Relaxed crystal structures

Na3SbBr6 (P21/c), relaxed in r2SCAN+rVV10:
{"group": "P2_1/n", "cell": {"a": 7.036, "b": 7.659, "c": 10.625, "beta": 91.09}, "sites": [["Sb", "2a", 0, 0, 0], ["Na", "2d", 0, 0, 0.5], ["Na", "4e", 0.5426, 0.8979, 0.2416], ["Br", "4e", 0.1547, 0.0583, 0.2439], ["Br", "4e", 0.6743, 0.1787, 0.0728], ["Br", "4e", 0.1655, 0.3142, 0.9222]]}

SbB3N3Br3 (Pmn21), relaxed in r2SCAN+rVV10:
{"group": "Pmn2_1", "cell": {"a": 7.489, "b": 12.722, "c": 4.321}, "sites": [["B", "2a", 0, 0.0009, 0], ["B", "4b", 0.3333, -0.0001, -0.0001], ["N", "2a", 0, -0.0002, 0.3333], ["N", "4b", 0.3334, -0.0015, 0.3332], ["Sb", "2a", 0, 0.3546, 0.7339], ["Br", "4b", 0.2488, 0.2659, 0.4352], ["Br", "2a", 0, 0.5239, 0.4156]]}

SbB3N3Cl3 (P21), relaxed in r2SCAN+rVV10:
{"group": "P2_1", "cell": {"a": 7.48, "b": 4.323, "c": 12.114, "beta": 102.81}, "sites": [["B", "2a", 0.7502, 0, 0.0011], ["B", "2a", 0.0835, 0.0001, 0.0001], ["B", "2a", 0.4168, 0.0001, 0.0002], ["N", "2a", 0.7495, 0.3332, -0.0012], ["N", "2a", 0.0827, 0.3334, -0.0016], ["N", "2a", 0.4158, 0.3332, -0.0027], ["Sb", "2a", 0.2201, 0.6742, 0.3623], ["Cl", "2a", -0.0504, 0.3939, 0.2832], ["Cl", "2a", 0.4112, 0.3839, 0.2697], ["Cl", "2a", 0.287, 0.3741, 0.5321]]}

SbB3N3F3 (P21), relaxed in r2SCAN+rVV10:
{"group": "P2_1", "cell": {"a": 7.492, "b": 4.31, "c": 7.73, "beta": 96.69}, "sites": [["B", "2a", 0.7497, 0.0004, -0.0004], ["B", "2a", 0.0837, 0, 0.0014], ["B", "2a", 0.4172, 0.0008, 0.0018], ["N", "2a", 0.7492, 0.334, -0.0048], ["N", "2a", 0.0837, 0.3337, 0.0033], ["N", "2a", 0.4164, 0.3342, -0.0003], ["Sb", "2a", 0.2452, 0.5633, 0.4671], ["F", "2a", 0.254, 0.1212, 0.5409], ["F", "2a", 0.4542, 0.6165, 0.6333], ["F", "2a", 0.0784, 0.6164, 0.6356]]}

SbB3N3F3 (P1), relaxed in r2SCAN+rVV10:
{"group": "P1", "cell": {"a": 7.485, "b": 4.324, "c": 7.799, "alpha": 91.47, "beta": 98.44, "gamma": 90}, "sites": [["B", "1a", 0.75, 0, 0], ["B", "1a", 0.0839, -0.0002, 0.0009], ["B", "1a", 0.4179, 0.0003, 0.0018], ["B", "1a", 0.2507, 0.5, -0.0006], ["B", "1a", 0.9168, 0.4997, 0], ["B", "1a", 0.5837, 0.5002, -0.0004], ["N", "1a", 0.7503, 0.3331, -0.0019], ["N", "1a", 0.0838, 0.3333, 0], ["N", "1a", 0.4173, 0.3335, 0.0022], ["N", "1a", 0.2511, 0.8337, 0.0042], ["N", "1a", 0.9166, 0.833, -0.003], ["N", "1a", 0.5839, 0.8332, 0.0005], ["Sb", "1a", 0.3289, 0.4178, 0.4573], ["F", "1a", 0.3377, 0.9731, 0.517], ["F", "1a", 0.5372, 0.47, 0.6369], ["F", "1a", 0.1755, 0.4699, 0.6371], ["Sb", "1a", 0.8421, 0.242, 0.5443], ["F", "1a", 0.833, 0.6872, 0.4849], ["F", "1a", 0.9951, 0.1913, 0.3641], ["F", "1a", 0.6335, 0.1911, 0.3649]]}
